Relaxed structures from a DFT study of Co substituting for Si at the asymmetric 61.9° grain boundary (1 -5 5)/(-7 -1 1) (Σ17) in fluorite CoSi2

They can include metastable forms and reference structures, such as a clean host or a free molecule. Learned potentials proposed many of the starting structures, and made any amorphous part.

A form of the boundary (Co82Si152), relaxed in r2SCAN:
234
Lattice="7.5173 0 -0.001 1.8793 13.4211 -0.0052 -3.7539 5.806 29.133" pbc="T T T"
Si 3.759 1.275 0.232
Si 7.517 1.274 0.23
Co 1.88 2.635 0.366
Co 5.64 2.638 0.365
Si 3.76 3.984 0.685
Si 7.519 3.981 0.682
Si 3.758 6.599 0.927
Si 7.516 6.598 0.928
Co 1.877 7.951 1.032
Co 5.64 7.95 1.033
Si 3.76 9.233 1.284
Si 7.517 9.235 1.276
Si 3.757 11.705 1.809
Si 7.515 11.703 1.814
Co 1.878 12.994 1.904
Co 5.636 12.995 1.905
Si 1.877 0.946 1.96
Si 5.639 0.947 1.96
Si 1.873 3.76 2.379
Si 5.646 3.762 2.379
Co 3.759 5.178 2.789
Co 7.519 5.173 2.801
Si 1.876 6.501 2.793
Si 5.642 6.5 2.793
Si 1.873 9.059 2.923
Si 5.644 9.058 2.924
Co 3.758 10.022 3.74
Co 7.516 10.029 3.747
Si 5.637 11.549 3.712
Si 1.878 11.552 3.713
Co 1.871 2.046 3.944
Co 5.644 2.048 3.943
Si 1.878 14.14 3.86
Si 5.638 14.134 3.86
Si 3.757 3.245 4.01
Si 0 3.282 4.08
Si 3.759 6.723 4.489
Si 7.518 6.69 4.506
Co 1.859 8 4.806
Co 5.66 7.999 4.808
Co 3.759 4.773 5.551
Si 1.881 3.506 5.726
Si 5.639 3.507 5.726
Co 0.001 4.806 5.726
Co 1.876 10.347 5.746
Co 1.876 12.783 5.721
Co 5.642 12.777 5.72
Si 3.764 14.063 5.657
Si 7.513 14.069 5.66
Co 5.639 10.344 5.753
Si 3.758 8.963 6.008
Si 1.869 6.082 6.077
Si 5.649 6.082 6.077
Si 7.518 8.939 6.064
Si 3.759 11.543 6.551
Si 7.518 11.539 6.564
Co 1.907 8.181 7.32
Co 5.611 8.179 7.321
Co 3.758 6.29 7.438
Si 1.886 13.97 7.513
Si 5.637 13.996 7.509
Si 1.864 2.284 7.743
Si 5.655 2.284 7.745
Si 3.765 4.101 7.734
Si -0.005 4.308 7.949
Co 1.888 11.772 8.03
Co 5.633 11.796 8.038
Si 1.838 6.234 8.611
Si 5.68 6.228 8.61
Si -0.001 7.972 8.671
Si 3.76 8.102 8.737
Co 0.001 2.175 8.96
Co 3.758 2.23 8.96
Si 1.868 9.738 9.107
Si 5.649 9.747 9.102
Si 3.759 11.57 9.423
Si 7.519 11.568 9.409
Co 0.002 5.766 9.704
Co 3.759 5.871 9.821
Si 1.882 13.344 9.884
Si 5.637 13.356 9.885
Si 3.759 15.298 10.335
Si 7.518 15.296 10.333
Co 0 9.467 10.393
Co 3.76 9.481 10.441
Si 0 3.689 10.713
Si 3.76 3.736 10.735
Si 1.874 5.544 11.1
Si 5.645 5.543 11.1
Co 3.761 13.141 11.129
Co 7.517 13.138 11.123
Si 0 7.385 11.404
Si 3.757 7.407 11.465
Si 1.867 9.225 11.734
Si 5.651 9.227 11.734
Co 1.878 3.435 12.001
Co 5.642 3.431 11.999
Si 0.002 11.043 12.095
Si 3.759 11.058 12.115
Si 1.877 12.888 12.475
Si 5.641 12.888 12.477
Co 1.867 7.138 12.729
Co 5.65 7.137 12.728
Si 3.757 14.711 12.857
Si 7.519 14.708 12.855
Si 0 3.164 13.29
Si 3.76 3.166 13.287
Co 1.877 10.79 13.417
Co 5.642 10.789 13.414
Si 1.878 5.029 13.673
Si 5.64 5.026 13.67
Si -0.001 6.862 14.036
Si 3.76 6.866 14.03
Co 1.879 14.455 14.167
Co 5.639 14.459 14.162
Si 1.878 8.703 14.409
Si 5.64 8.703 14.407
Si -0.002 10.514 14.728
Si 3.761 10.513 14.726
Co 0 4.757 14.972
Co 3.76 4.762 14.968
Si 1.879 12.351 15.105
Si 5.64 12.354 15.098
Si -0.001 14.191 15.465
Si 3.761 14.188 15.461
Co -0.003 8.427 15.721
Co 3.761 8.426 15.717
Si 1.879 16.05 15.847
Si 5.639 16.053 15.845
Si -1.88 4.509 16.28
Si 1.881 4.506 16.278
Co -0.011 12.079 16.407
Co 3.772 12.078 16.406
Si -0.003 6.329 16.658
Si 3.762 6.329 16.66
Si 1.88 8.159 17.02
Si 5.637 8.173 17.039
Co -0.003 15.785 17.135
Co 3.761 15.781 17.133
Si -0.013 9.99 17.401
Si 3.772 9.991 17.401
Si 1.881 11.81 17.669
Si 5.639 11.832 17.73
Co -1.878 6.079 18.012
Co 1.878 6.075 18.005
Si -0.006 13.674 18.034
Si 3.765 13.673 18.034
Si 1.879 15.48 18.399
Si 5.639 15.527 18.422
Co 1.879 9.735 18.693
Co 5.639 9.75 18.741
Si -1.879 3.921 18.801
Si 1.88 3.919 18.799
Si 0.002 5.86 19.25
Si 3.757 5.872 19.251
Co 1.88 13.346 19.314
Co 5.637 13.45 19.431
Si -1.881 7.648 19.726
Si 1.88 7.646 19.712
Si -0.01 9.469 20.032
Si 3.771 9.478 20.028
Co 1.881 16.986 20.175
Co 5.638 17.042 20.174
Si 1.879 11.114 20.398
Si 5.64 11.244 20.463
Si -0.041 12.988 20.524
Si 3.801 12.983 20.523
Co 0.006 7.421 21.097
Co 3.751 7.445 21.105
Si 5.644 14.908 21.186
Si 1.874 15.116 21.401
Si -0.017 16.932 21.39
Si 3.775 16.933 21.392
Si 0.002 5.221 21.626
Si 3.753 5.246 21.622
Co 1.881 12.927 21.697
Co 0.028 11.037 21.814
Co 3.732 11.036 21.815
Si -1.879 7.678 22.57
Si 1.88 7.673 22.584
Si -1.879 10.277 23.071
Si 1.881 10.253 23.126
Si -0.01 13.135 23.058
Si 3.77 13.135 23.058
Co -0.003 6.439 23.415
Co 3.763 6.434 23.414
Co 0 8.872 23.382
Co 3.763 8.87 23.388
Co 5.638 14.411 23.409
Si 0 15.71 23.409
Si 3.758 15.71 23.408
Si -1.874 5.148 23.475
Si 1.875 5.154 23.478
Co 1.88 14.444 23.584
Co -0.021 11.217 24.327
Co 3.78 11.216 24.328
Si -1.879 12.527 24.628
Si 1.88 12.494 24.646
Si 5.639 15.935 25.055
Si 1.881 15.972 25.125
Co -0.005 17.168 25.191
Co 3.767 17.17 25.19
Si 0 5.082 25.274
Si 3.761 5.077 25.275
Si 0.002 7.668 25.422
Si 3.76 7.664 25.422
Co -1.877 9.188 25.388
Co 1.88 9.195 25.395
Si -0.005 10.159 26.211
Si 3.766 10.158 26.211
Si -0.004 12.717 26.341
Si 3.762 12.715 26.342
Co -1.88 14.043 26.333
Co 1.879 14.039 26.345
Si -0.007 15.455 26.756
Si 3.766 15.456 26.756
Co 0.002 6.221 27.23
Co 3.761 6.223 27.231
Si 0 18.27 27.175
Si 3.762 18.27 27.175
Si -1.876 7.514 27.321
Si 1.882 7.512 27.326
Si -1.879 9.981 27.858
Si 1.879 9.984 27.851
Co -0.001 11.266 28.102
Co 3.761 11.265 28.103
Si -1.877 12.619 28.207
Si 1.881 12.618 28.208
Si 1.879 15.233 28.449
Si -1.88 15.236 28.453
Co -0.001 16.578 28.77
Co 3.759 16.581 28.769
Si -1.878 17.943 28.904
Si 1.88 17.942 28.903

A form of the boundary (Co82Si152), relaxed in r2SCAN:
234
Lattice="7.5173 0 0.0004 1.8793 13.4211 0.0087 -3.7495 5.8566 29.0772" pbc="T T T"
Si 3.759 1.276 0.238
Si 7.518 1.273 0.23
Co 1.88 2.644 0.352
Co 5.64 2.644 0.352
Si 3.76 3.99 0.676
Si 7.519 3.993 0.676
Si 3.759 6.593 0.925
Si 7.517 6.594 0.925
Co 1.881 7.945 1.046
Co 5.637 7.946 1.045
Si 3.759 9.228 1.294
Si 7.519 9.226 1.295
Si 3.758 11.692 1.83
Si 7.519 11.691 1.829
Si 1.878 0.94 1.939
Si 5.64 0.94 1.94
Co 1.879 12.977 1.912
Co 5.639 12.98 1.89
Si 1.88 3.772 2.365
Si 5.64 3.772 2.365
Co 3.76 5.181 2.803
Co 7.519 5.186 2.801
Si 1.882 6.503 2.81
Si 5.638 6.501 2.809
Si 5.638 9.046 2.942
Si 1.882 9.051 2.941
Si 5.64 11.546 3.715
Si 1.88 11.556 3.744
Co 3.761 10.018 3.771
Co 7.517 10.012 3.772
Si 1.881 14.143 3.847
Si 5.641 14.139 3.821
Co 1.88 2.051 3.908
Co 5.641 2.051 3.908
Si 0.002 3.274 4.039
Si 3.76 3.272 4.048
Si 3.76 6.696 4.536
Si 7.519 6.706 4.526
Co 1.881 8.013 4.842
Co 5.638 8.009 4.843
Si 3.772 14.051 5.591
Si 7.506 14.051 5.591
Si 1.882 3.481 5.698
Si 5.64 3.481 5.698
Co 0.003 4.796 5.656
Co 3.761 4.787 5.684
Co 5.639 12.791 5.693
Co 1.879 10.379 5.779
Co 5.638 10.368 5.783
Co 1.881 12.845 5.774
Si 3.758 8.964 6.047
Si 7.519 8.964 6.049
Si 1.877 6.062 6.092
Si 5.645 6.06 6.092
Si 3.752 11.577 6.564
Si 7.526 11.578 6.563
Co 1.881 8.206 7.341
Co 5.64 8.203 7.341
Si 5.642 14.087 7.452
Si 1.882 14.189 7.589
Si 1.807 2.316 7.714
Si 5.717 2.317 7.713
Si 0.003 4.416 7.847
Si 3.763 4.367 7.855
Co 5.64 11.859 8.019
Co 1.881 11.861 8.051
Si 1.887 6.268 8.499
Si 5.638 6.267 8.5
Si 0.003 7.993 8.694
Si 3.76 7.99 8.694
Co 3.761 2.28 8.959
Si 1.881 9.782 9.06
Si 5.641 9.776 9.061
Co 1.84 3.989 9.323
Co 5.683 3.988 9.324
Si 3.767 11.577 9.392
Si 7.513 11.576 9.392
Co 0.005 5.787 9.683
Co 3.763 5.778 9.691
Si 5.641 13.368 9.839
Si 1.881 13.313 9.859
Si 3.83 15.247 10.337
Si 7.453 15.247 10.337
Co 0 9.503 10.379
Co 3.764 9.502 10.377
Si 3.763 3.745 10.775
Si 0.004 3.772 10.75
Si 1.882 5.65 11.107
Si 5.644 5.651 11.108
Co 3.75 13.178 11.096
Co 7.531 13.178 11.097
Si 0.005 7.443 11.378
Si 3.762 7.443 11.379
Si 1.882 9.27 11.696
Si 5.64 9.271 11.692
Co 1.865 3.463 11.911
Co 5.662 3.464 11.911
Si 0.008 11.081 12.072
Si 3.76 11.08 12.072
Si 5.641 12.922 12.447
Si 1.882 12.924 12.473
Co 1.883 7.19 12.696
Co 5.642 7.194 12.698
Si 3.762 14.743 12.854
Si 7.524 14.744 12.854
Si 0.004 3.208 13.275
Si 3.762 3.196 13.255
Co 1.884 10.829 13.387
Co 5.643 10.835 13.376
Si 1.88 5.062 13.624
Si 5.65 5.063 13.625
Si 0.004 6.91 14
Si 3.761 6.911 13.998
Co 5.643 14.503 14.142
Co 1.884 14.515 14.164
Si 1.883 8.745 14.381
Si 5.646 8.748 14.382
Si 0.002 10.548 14.691
Si 3.765 10.551 14.693
Co 0.006 4.794 14.931
Co 3.765 4.781 14.909
Si 1.887 12.385 15.075
Si 5.644 12.386 15.073
Si -0.002 14.233 15.449
Si 3.769 14.234 15.449
Co 0.006 8.461 15.698
Co 3.765 8.467 15.687
Si 1.886 16.101 15.819
Si 5.645 16.089 15.798
Si -1.876 4.552 16.219
Si 1.886 4.553 16.219
Co 0.006 12.103 16.375
Co 3.765 12.106 16.377
Si 0.008 6.375 16.627
Si 3.767 6.373 16.601
Si 1.888 8.216 17.001
Si 5.64 8.215 17.002
Co -0.013 15.832 17.163
Co 3.784 15.833 17.163
Si 0.009 10.025 17.381
Si 3.767 10.026 17.378
Si 1.886 11.853 17.695
Si 5.644 11.853 17.696
Co -1.883 6.118 17.977
Co 1.899 6.118 17.978
Si 0.005 13.646 17.966
Si 3.766 13.647 17.967
Si 5.644 15.525 18.323
Si 1.886 15.551 18.299
Si -1.805 4.049 18.737
Si 1.819 4.049 18.737
Co 1.885 9.795 18.697
Co 5.649 9.794 18.694
Si 0.008 5.928 19.234
Si 3.767 5.983 19.214
Co 1.886 13.518 19.382
Co 5.644 13.509 19.391
Si -1.864 7.72 19.681
Si 1.881 7.72 19.682
Co -0.035 15.308 19.75
Co 3.808 15.307 19.751
Si 0.008 9.52 20.012
Si 3.767 9.514 20.013
Co 1.887 17.016 20.115
Si 1.889 11.306 20.379
Si 5.646 11.303 20.38
Si 0.011 13.029 20.573
Si 3.761 13.029 20.574
Co 3.768 7.436 21.023
Co 0.008 7.438 21.055
Si 1.886 14.929 21.219
Si 5.646 14.88 21.227
Si -0.069 16.979 21.36
Si 3.842 16.98 21.36
Si 3.767 5.108 21.485
Si 0.007 5.209 21.622
Co 0.009 11.093 21.733
Co 3.767 11.09 21.733
Si -1.877 7.718 22.511
Si 1.896 7.719 22.51
Si -1.87 10.333 23.024
Si 1.89 10.333 23.026
Si 0.004 13.236 22.982
Si 3.771 13.234 22.982
Co 3.768 6.451 23.3
Co 0.011 8.929 23.291
Co 3.77 8.917 23.295
Co 0.01 6.505 23.381
Co 1.887 14.51 23.39
Co 5.646 14.5 23.418
Si 0.009 15.815 23.375
Si 3.766 15.815 23.375
Si -1.857 5.245 23.483
Si 1.877 5.245 23.483
Co 0.011 11.287 24.23
Co 3.767 11.283 24.232
Si -1.871 12.59 24.547
Si 1.889 12.601 24.537
Si 1.889 16.024 25.025
Si 5.647 16.023 25.035
Si 3.767 5.154 25.227
Co 0.007 17.245 25.166
Co 3.769 17.245 25.166
Si 0.008 5.157 25.253
Si 3.769 7.741 25.329
Co -1.869 9.284 25.302
Co 1.888 9.278 25.303
Si 0.009 7.75 25.358
Si 3.767 10.245 26.133
Si 0.011 10.25 26.131
Si 0.011 12.795 26.265
Si 3.766 12.793 26.264
Co -1.871 14.11 26.272
Co 1.888 14.115 26.271
Si 0.008 15.524 26.708
Si 3.768 15.524 26.709
Si 0.009 18.356 27.134
Si 3.77 18.356 27.134
Co 0.01 6.316 27.184
Co 3.769 6.319 27.162
Si -1.87 7.605 27.244
Si 1.891 7.604 27.244
Si -1.87 10.07 27.779
Si 1.889 10.068 27.78
Co 0.011 11.351 28.028
Co 3.767 11.351 28.028
Si -1.869 12.703 28.148
Si 1.89 12.703 28.149
Si -1.871 15.303 28.397
Si 1.888 15.307 28.398
Co 0.008 16.652 28.722
Co 3.768 16.652 28.722
Si -1.869 18.023 28.843
Si 1.889 18.02 28.836

A form of the boundary (Co82Si152), relaxed in r2SCAN:
234
Lattice="7.5173 0 -0.0005 1.8793 13.4211 0.0097 -3.7596 5.7067 29.1026" pbc="T T T"
Si 3.755 1.282 0.229
Si 7.519 1.28 0.229
Co 1.879 2.649 0.369
Co 5.64 2.643 0.357
Si 3.762 3.986 0.681
Si 7.517 3.99 0.674
Si 3.761 6.595 0.935
Si 7.515 6.595 0.932
Co 1.88 7.938 1.041
Co 5.638 7.946 1.03
Si 3.755 9.231 1.29
Si 7.522 9.231 1.287
Si 3.756 11.703 1.808
Si 7.517 11.704 1.802
Si 5.637 0.942 1.938
Co 1.879 12.996 1.895
Co 5.636 12.996 1.894
Si 1.878 0.951 1.955
Si 1.88 3.781 2.379
Si 5.64 3.76 2.369
Co 3.769 5.173 2.809
Co 7.51 5.176 2.807
Si 1.881 6.496 2.818
Si 5.639 6.512 2.813
Si 1.878 9.043 2.941
Si 5.639 9.06 2.921
Co 3.757 10.031 3.729
Co 7.518 10.038 3.728
Si 1.881 11.55 3.7
Si 5.633 11.562 3.695
Si 1.887 14.141 3.843
Si 5.627 14.147 3.841
Co 5.637 2.032 3.914
Co 1.877 2.069 3.931
Si 0.001 3.275 4.049
Si 3.757 3.275 4.053
Si 3.763 6.672 4.54
Si 7.515 6.676 4.537
Co 1.882 7.969 4.823
Co 5.637 8.008 4.806
Si 5.641 3.431 5.639
Si 3.752 14.084 5.643
Si 7.514 14.064 5.646
Si 1.88 3.506 5.729
Co -0.025 4.777 5.705
Co 3.788 4.773 5.715
Co 1.876 10.335 5.739
Co 5.638 10.37 5.707
Co 1.886 12.784 5.704
Co 5.621 12.799 5.704
Si 3.756 8.963 6.013
Si 7.518 8.963 6.011
Si 1.881 6.046 6.12
Si 5.64 6.175 6.126
Si 3.758 11.535 6.533
Si 7.512 11.543 6.53
Co 1.878 8.143 7.319
Co 5.639 8.305 7.307
Si 1.861 13.961 7.508
Si 5.652 13.96 7.511
Co 5.649 4.486 7.585
Si 5.629 2.178 7.762
Si 1.873 2.255 7.771
Si 0.372 4.264 7.929
Si 3.406 4.255 7.944
Co 1.875 11.761 8.015
Co 5.64 11.767 8.016
Si 1.882 6.163 8.542
Si 5.639 6.45 8.567
Si 0.02 7.984 8.676
Si 3.739 7.985 8.674
Co 0.005 2.14 8.99
Co 3.732 2.128 8.994
Si 1.878 9.721 9.091
Si 5.637 9.745 9.125
Si 3.754 11.539 9.399
Si 7.519 11.544 9.403
Co -0.046 5.77 9.672
Co 3.808 5.772 9.672
Si 1.875 13.305 9.884
Si 5.634 13.302 9.885
Si 7.51 15.26 10.345
Co 0.006 9.454 10.403
Co 3.751 9.452 10.403
Si 3.749 15.257 10.357
Si -0.003 3.683 10.718
Si 3.758 3.681 10.716
Si 1.879 5.506 11.034
Si 5.638 5.509 11.074
Co 3.754 13.099 11.123
Co 7.514 13.102 11.126
Si -0.011 7.365 11.377
Si 3.767 7.364 11.379
Si 1.878 9.202 11.714
Si 5.637 9.195 11.714
Co 1.878 3.416 11.99
Co 5.637 3.406 11.996
Si 0 11.015 12.103
Si 3.755 11.014 12.102
Si 1.876 12.848 12.472
Si 5.634 12.849 12.47
Co 1.878 7.094 12.659
Co 5.638 7.105 12.696
Si 3.756 14.68 12.85
Si 7.515 14.677 12.85
Si -0.001 3.13 13.277
Si 3.755 3.13 13.276
Co 1.88 10.755 13.414
Co 5.633 10.757 13.409
Si 1.879 5 13.647
Si 5.637 5.001 13.65
Si 0.005 6.835 13.995
Si 3.752 6.833 13.994
Co 1.878 14.418 14.152
Co 5.634 14.417 14.152
Si 1.878 8.656 14.368
Si 5.637 8.668 14.382
Si -0.002 10.481 14.717
Si 3.757 10.493 14.73
Co 0.001 4.732 14.946
Co 3.757 4.731 14.946
Si 1.883 12.316 15.105
Si 5.63 12.315 15.103
Si -0.002 14.148 15.448
Si 3.756 14.149 15.451
Co 0.002 8.392 15.689
Co 3.755 8.394 15.684
Si 1.88 16.02 15.822
Si 5.636 16.019 15.822
Si -1.88 4.472 16.248
Si 1.879 4.469 16.248
Co -0.003 12.044 16.402
Co 3.757 12.055 16.439
Si 0 6.3 16.629
Si 3.759 6.301 16.626
Si 1.88 8.135 16.996
Si 5.635 8.134 16.995
Co -0.002 15.743 17.103
Co 3.757 15.734 17.108
Si 3.757 9.947 17.384
Si -0.002 9.954 17.384
Si 1.867 11.785 17.719
Si 5.646 11.784 17.721
Co -1.879 6.047 17.972
Co 1.881 6.051 17.975
Si -0.003 13.64 18.024
Si 3.756 13.643 18.064
Si 1.876 15.468 18.383
Si 5.638 15.466 18.38
Si 1.886 3.892 18.741
Co 1.884 9.697 18.695
Co 5.629 9.696 18.695
Si -1.875 3.889 18.754
Si 0.001 5.847 19.213
Si 3.759 5.845 19.215
Co 1.827 13.377 19.426
Co 5.681 13.379 19.426
Si -1.884 7.605 19.695
Si 1.881 7.61 19.699
Si -0.002 9.404 19.973
Si 3.757 9.429 20.007
Co 1.903 17.022 20.104
Co 5.63 17.009 20.108
Si 1.896 11.165 20.424
Si 5.615 11.165 20.422
Si -0.004 12.699 20.531
Si 3.753 12.986 20.556
Co -0.006 7.383 21.082
Co 3.76 7.388 21.084
Si 2.229 14.894 21.154
Si 5.263 14.885 21.169
Si 3.762 16.895 21.327
Si 0.006 16.971 21.336
Co -0.014 14.663 21.513
Si -0.017 5.189 21.587
Si 3.774 5.188 21.59
Co -0.004 10.844 21.791
Co 3.757 11.006 21.78
Si -1.878 7.606 22.568
Si 1.876 7.614 22.565
Si -0.006 12.974 22.972
Si 3.754 13.104 22.978
Si -1.883 10.187 23.087
Si 1.879 10.186 23.085
Co 0.014 6.35 23.394
Co 3.749 6.365 23.394
Co -0.003 8.779 23.391
Co 3.759 8.814 23.359
Co 1.847 14.376 23.384
Co 5.659 14.372 23.393
Si 3.755 15.643 23.369
Si -1.879 5.085 23.452
Si 1.883 5.065 23.455
Si -0.006 15.718 23.459
Co -0.002 11.141 24.292
Co 3.753 11.181 24.275
Si -1.881 12.473 24.561
Si 1.872 12.477 24.558
Si 1.878 15.874 25.045
Si 5.634 15.874 25.049
Co -0.003 17.117 25.184
Co 3.758 17.08 25.167
Si 0.008 5.002 25.257
Si 3.748 5.008 25.255
Si 0.002 7.587 25.403
Si 3.754 7.6 25.398
Co -1.883 9.112 25.37
Co 1.878 9.118 25.369
Si -0.004 10.089 26.177
Si 3.757 10.107 26.157
Si -0.004 12.637 26.285
Si 3.754 12.653 26.281
Co -1.875 13.974 26.291
Co 1.866 13.976 26.29
Si -0.005 15.389 26.729
Si 3.755 15.369 26.719
Si 3.757 18.199 27.143
Co -0.001 6.153 27.204
Co 3.756 6.154 27.203
Si -0.003 18.207 27.16
Si -1.882 7.445 27.296
Si 1.879 7.446 27.29
Si -1.887 9.918 27.811
Si 1.88 9.918 27.808
Co -0.004 11.203 28.068
Co 3.755 11.211 28.057
Si -1.88 12.554 28.166
Si 1.874 12.554 28.164
Si -1.882 15.159 28.424
Si 1.873 15.163 28.418
Co -0.005 16.507 28.742
Co 3.756 16.5 28.729
Si -1.885 17.869 28.869
Si 1.88 17.867 28.869

A form of the boundary (Co82Si152), relaxed in r2SCAN:
234
Lattice="7.5173 0 -0.0003 1.8793 13.4211 0.0135 -3.7525 5.8542 29.1092" pbc="T T T"
Si 3.76 1.285 0.232
Si 7.518 1.285 0.232
Co 5.64 2.649 0.36
Co 1.881 2.651 0.359
Si 3.761 3.998 0.684
Si 7.519 3.998 0.684
Si 3.759 6.593 0.929
Si 7.517 6.594 0.929
Co 1.88 7.945 1.045
Co 5.638 7.945 1.045
Si 3.76 9.228 1.293
Si 7.519 9.226 1.296
Si 3.759 11.699 1.811
Si 7.518 11.699 1.802
Si 1.88 0.942 1.936
Si 5.639 0.951 1.946
Co 1.878 12.991 1.887
Co 5.64 12.991 1.888
Si 1.881 3.783 2.372
Si 5.64 3.781 2.377
Co 3.761 5.182 2.804
Co 7.519 5.182 2.804
Si 1.881 6.506 2.824
Si 5.639 6.506 2.824
Si 1.883 9.043 2.947
Si 5.637 9.044 2.946
Si 1.873 11.542 3.688
Si 5.647 11.543 3.687
Co 3.76 10.042 3.752
Co 7.518 10.031 3.75
Si 1.874 14.153 3.821
Si 5.645 14.153 3.821
Co 1.879 2.05 3.9
Co 5.638 2.064 3.921
Si -0.002 3.281 4.063
Si 3.762 3.28 4.063
Si 3.759 6.683 4.547
Si 7.521 6.684 4.548
Co 1.882 7.989 4.835
Co 5.641 7.991 4.836
Si 3.76 14.035 5.572
Si 7.519 14.077 5.612
Si 1.881 3.5 5.684
Si 5.64 3.513 5.744
Co 0.002 4.791 5.684
Co 3.761 4.791 5.684
Co 5.654 10.356 5.746
Co 1.863 12.787 5.677
Co 5.657 12.788 5.677
Co 1.865 10.353 5.751
Si 3.759 8.943 6.032
Si 7.519 8.943 6.046
Si 1.881 6.047 6.148
Si 5.639 6.053 6.139
Si 3.76 11.533 6.43
Si 7.519 11.555 6.599
Co 1.885 8.203 7.33
Co 5.634 8.211 7.325
Si 1.813 14.034 7.443
Si 5.711 14.035 7.443
Si 5.64 2.321 7.748
Si 1.881 2.493 7.746
Si 0.056 4.401 7.944
Si 3.704 4.398 7.944
Co 1.94 11.862 8.03
Co 5.582 11.864 8.031
Si 1.883 6.206 8.541
Si 5.64 6.229 8.537
Si 0 7.99 8.692
Si 3.761 7.985 8.699
Co 3.761 13.812 8.715
Co 0.015 2.223 8.949
Co 3.748 2.222 8.949
Si 1.885 9.757 9.071
Si 5.636 9.758 9.072
Si 3.761 11.52 9.445
Si 7.519 11.608 9.367
Co -0.006 5.865 9.712
Co 3.771 5.858 9.715
Si 1.808 13.377 9.899
Si 5.714 13.377 9.899
Si 7.519 15.343 10.324
Co 0.003 9.54 10.37
Co 3.76 9.496 10.411
Si 3.76 15.407 10.386
Si 0 3.772 10.695
Si 3.765 3.769 10.696
Si 1.879 5.603 11.054
Si 5.643 5.6 11.06
Co 3.762 13.182 11.118
Co 7.52 13.177 11.149
Si 3.762 7.426 11.403
Si 0.001 7.455 11.385
Si 1.872 9.268 11.702
Si 5.649 9.265 11.704
Co 1.883 3.505 12
Co 5.642 3.482 11.975
Si 0.003 11.083 12.095
Si 3.761 11.088 12.097
Si 1.893 12.923 12.481
Si 5.63 12.921 12.481
Co 1.878 7.186 12.704
Co 5.645 7.184 12.705
Si 3.761 14.763 12.86
Si 7.52 14.76 12.855
Si -0.002 3.216 13.275
Si 3.767 3.215 13.275
Co 1.885 10.828 13.403
Co 5.64 10.828 13.402
Si 5.641 5.072 13.646
Si 1.881 5.087 13.656
Si 0.001 6.912 14.009
Si 3.763 6.91 14.007
Co 5.64 14.498 14.149
Co 1.883 14.499 14.15
Si 1.88 8.747 14.387
Si 5.641 8.746 14.391
Si 0.003 10.559 14.712
Si 3.763 10.558 14.716
Co 0.003 4.806 14.954
Co 3.76 4.805 14.953
Si 1.881 12.394 15.096
Si 5.642 12.392 15.094
Si 3.762 14.218 15.448
Si 0.003 14.233 15.458
Co 0.004 8.477 15.702
Co 3.758 8.476 15.7
Si 1.876 16.09 15.829
Si 5.645 16.089 15.828
Si -1.877 4.544 16.248
Si 1.882 4.542 16.243
Co -0.002 12.12 16.398
Co 3.765 12.119 16.399
Si 0.013 6.383 16.622
Si 3.75 6.382 16.622
Si 1.882 8.217 17.006
Si 5.64 8.222 17.008
Co 0.001 15.822 17.129
Co 3.761 15.8 17.104
Si -0.006 10.04 17.399
Si 3.771 10.037 17.401
Si 1.881 11.878 17.701
Si 5.642 11.85 17.718
Co -1.877 6.128 17.954
Co 1.881 6.123 17.986
Si 0 13.705 18.044
Si 3.764 13.702 18.049
Si 1.878 15.536 18.407
Si 5.643 15.533 18.409
Si 1.883 3.898 18.718
Co 1.884 9.809 18.693
Co 5.64 9.764 18.733
Si -1.876 3.961 18.779
Si -0.071 5.928 19.204
Si 3.835 5.927 19.204
Co 1.872 13.447 19.389
Co 5.649 13.439 19.391
Si -1.876 7.697 19.737
Si 1.882 7.785 19.658
Si 0.007 9.547 20.031
Si 3.758 9.547 20.032
Co 1.895 17.083 20.154
Co 5.628 17.082 20.155
Co 1.882 5.493 20.388
Si 1.882 11.32 20.404
Si 5.643 11.315 20.411
Si 0.003 13.076 20.566
Si 3.76 13.099 20.563
Co 0.061 7.441 21.073
Co 3.704 7.442 21.074
Si 1.939 14.906 21.16
Si 5.587 14.904 21.159
Si 3.762 16.811 21.357
Si 0.003 16.984 21.355
Si -0.068 5.27 21.66
Si 3.83 5.27 21.66
Co 0.009 11.094 21.779
Co 3.758 11.101 21.773
Si -1.875 7.75 22.504
Si 1.883 7.772 22.673
Si 0.004 13.252 22.964
Si 3.762 13.258 22.955
Si -1.876 10.361 23.057
Si 1.884 10.362 23.071
Co -0.013 6.517 23.426
Co 3.78 6.518 23.426
Co -0.011 8.948 23.357
Co 3.778 8.951 23.353
Co 1.882 14.514 23.42
Co 5.641 14.513 23.419
Si 0.003 15.792 23.359
Si 3.762 15.805 23.419
Si -1.875 5.228 23.492
Si 1.884 5.269 23.531
Co 0.002 11.313 24.268
Co 3.761 11.315 24.268
Si -1.878 12.621 24.555
Si 1.884 12.622 24.556
Si 1.882 16.025 25.04
Si 5.645 16.024 25.04
Co 0.005 17.241 25.182
Co 3.764 17.255 25.204
Si -0.002 5.152 25.282
Si 3.769 5.152 25.282
Si -0.003 7.762 25.416
Si 3.771 7.763 25.416
Co -1.875 9.274 25.353
Co 1.884 9.263 25.351
Si 0.006 10.261 26.157
Si 3.76 10.262 26.156
Si 0.004 12.798 26.28
Si 3.763 12.799 26.279
Co -1.875 14.123 26.299
Co 1.883 14.123 26.299
Si 0.003 15.523 26.726
Si 3.762 15.522 26.731
Co 0.003 6.314 27.216
Co 3.765 6.314 27.216
Si 0.004 18.354 27.158
Si 3.763 18.363 27.167
Si -1.875 7.606 27.301
Si 1.884 7.606 27.292
Si -1.876 10.078 27.807
Si 1.884 10.077 27.81
Co 0.005 11.359 28.058
Co 3.763 11.36 28.058
Si -1.874 12.711 28.174
Si 1.884 12.711 28.174
Si -1.875 15.306 28.42
Si 1.883 15.307 28.42
Co 0.003 16.656 28.743
Co 3.762 16.654 28.744
Si -1.875 18.019 28.872
Si 1.884 18.02 28.871
